Relaxed surfaces of TiMgSi2K2 (P-4m2)

Miller indices refer to the conventional cell with roughly a = 4.6 Å, c = 7.7 Å. A slab's termination, or an adsorbate's site, needn't be the most stable one. Unless it was free, the lattice is the bulk crystal's, which may come from another functional.

A (001) slab (4 K, 2 Mg, 4 Si and 2 Ti atoms), relaxed in r2SCAN:
12
Lattice="4.5146 0 0 0 4.5146 0 0 0 29.1103" pbc="T T F"
K 0 2.257 7.786
Si 2.257 0 9.262
Ti 0 0 10.603
Mg 2.257 2.257 10.611
Si 0 2.257 11.953
K 2.257 0 13.439
K 0 2.257 15.672
Si 2.257 0 17.158
Ti 0 0 18.507
Mg 2.257 2.257 18.499
Si 0 2.257 19.848
K 2.257 0 21.324
